Relaxed structures: P42/mnm TiO2(100) on P213 RuSi(100)

5 cells of TiO2(100) on 3 of RuSi(100), with [010] along [010]; the film is strained by +2.5% and −4.6% in the plane and +0.8% along its normal. The learned potential PET-MAD placed the film on the substrate, for up to three pairs of terminations. DFT then relaxed up to 6 Å on each side of the interface, with the rest of the substrate held and the rest of the film rigid, and the same atoms of each slab alone.

The strained slab of P42/mnm TiO2(100) alone (80 O and 40 Ti atoms), relaxed in r2SCAN+rVV10:
120
Lattice="4.7012 0 0 0 14.1035 0 0 0 32" pbc="T T F"
O 2.878 0.654 6.915
O 2.878 3.474 6.915
O 2.877 6.295 6.915
O 2.878 9.116 6.915
O 2.877 11.936 6.915
Ti 3.354 2.064 7.956
Ti 3.355 4.884 7.957
Ti 3.354 7.705 7.956
Ti 3.354 10.526 7.956
Ti 3.354 13.347 7.956
O 4.547 0.654 8.749
O 4.547 3.475 8.749
O 4.547 6.295 8.749
O 4.547 9.116 8.749
O 4.547 11.937 8.749
O 2.089 2.064 9.309
O 2.089 4.885 9.309
O 2.089 7.706 9.309
O 2.089 10.526 9.309
O 2.089 13.347 9.309
Ti 1.049 0.653 10.188
Ti 1.049 3.474 10.189
Ti 1.05 6.295 10.189
Ti 1.049 9.115 10.188
Ti 1.049 11.936 10.189
O 0.208 2.064 11.127
O 0.208 4.885 11.127
O 0.208 7.705 11.127
O 0.208 10.526 11.127
O 0.208 13.347 11.127
O 2.558 0.654 11.596
O 2.558 3.475 11.596
O 2.558 6.295 11.596
O 2.558 9.116 11.596
O 2.558 11.937 11.596
Ti 3.424 2.062 12.53
Ti 3.424 4.882 12.53
Ti 3.424 7.703 12.53
Ti 3.424 10.524 12.53
Ti 3.424 13.344 12.53
O 4.323 0.654 13.467
O 4.323 3.475 13.467
O 4.323 6.296 13.467
O 4.323 9.117 13.467
O 4.323 11.937 13.467
O 1.97 2.069 13.906
O 1.97 4.889 13.906
O 1.97 7.71 13.906
O 1.97 10.531 13.906
O 1.97 13.351 13.906
Ti 1.073 0.653 14.842
Ti 1.073 3.474 14.842
Ti 1.073 6.295 14.842
Ti 1.073 9.116 14.842
Ti 1.073 11.936 14.842
O 0.179 2.061 15.781
O 0.179 4.882 15.781
O 0.179 7.703 15.781
O 0.179 10.523 15.781
O 0.179 13.344 15.781
O 2.532 0.648 16.218
O 2.532 3.469 16.218
O 2.532 6.289 16.218
O 2.532 9.11 16.218
O 2.532 11.931 16.218
Ti 3.424 2.062 17.156
Ti 3.424 4.882 17.156
Ti 3.424 7.703 17.156
Ti 3.424 10.524 17.156
Ti 3.424 13.344 17.156
O 4.323 0.654 18.093
O 4.323 3.475 18.093
O 4.323 6.296 18.093
O 4.323 9.117 18.093
O 4.323 11.937 18.093
O 1.97 2.069 18.532
O 1.97 4.889 18.532
O 1.97 7.71 18.532
O 1.97 10.531 18.532
O 1.97 13.351 18.532
Ti 1.073 0.653 19.468
Ti 1.073 3.474 19.468
Ti 1.073 6.295 19.468
Ti 1.073 9.116 19.468
Ti 1.073 11.936 19.468
O 0.216 2.067 20.407
O 0.216 4.887 20.407
O 0.216 7.708 20.407
O 0.216 10.529 20.407
O 0.216 13.35 20.407
O 2.566 0.656 20.87
O 2.566 3.477 20.87
O 2.566 6.298 20.87
O 2.566 9.119 20.87
O 2.566 11.939 20.87
Ti 3.396 2.067 21.812
Ti 3.396 4.888 21.812
Ti 3.396 7.709 21.812
Ti 3.396 10.529 21.812
Ti 3.396 13.35 21.812
O 4.435 0.656 22.698
O 4.435 3.477 22.698
O 4.435 6.297 22.698
O 4.435 9.118 22.698
O 4.435 11.939 22.698
O 2.2 2.067 23.253
O 2.2 4.888 23.253
O 2.2 7.709 23.253
O 2.2 10.529 23.253
O 2.2 13.35 23.253
Ti 1.002 0.653 24.041
Ti 1.002 3.474 24.041
Ti 1.002 6.294 24.041
Ti 1.002 9.115 24.041
Ti 1.002 11.936 24.041
O 0.525 2.066 25.084
O 0.525 4.886 25.084
O 0.525 7.707 25.084
O 0.525 10.528 25.084
O 0.525 13.348 25.084
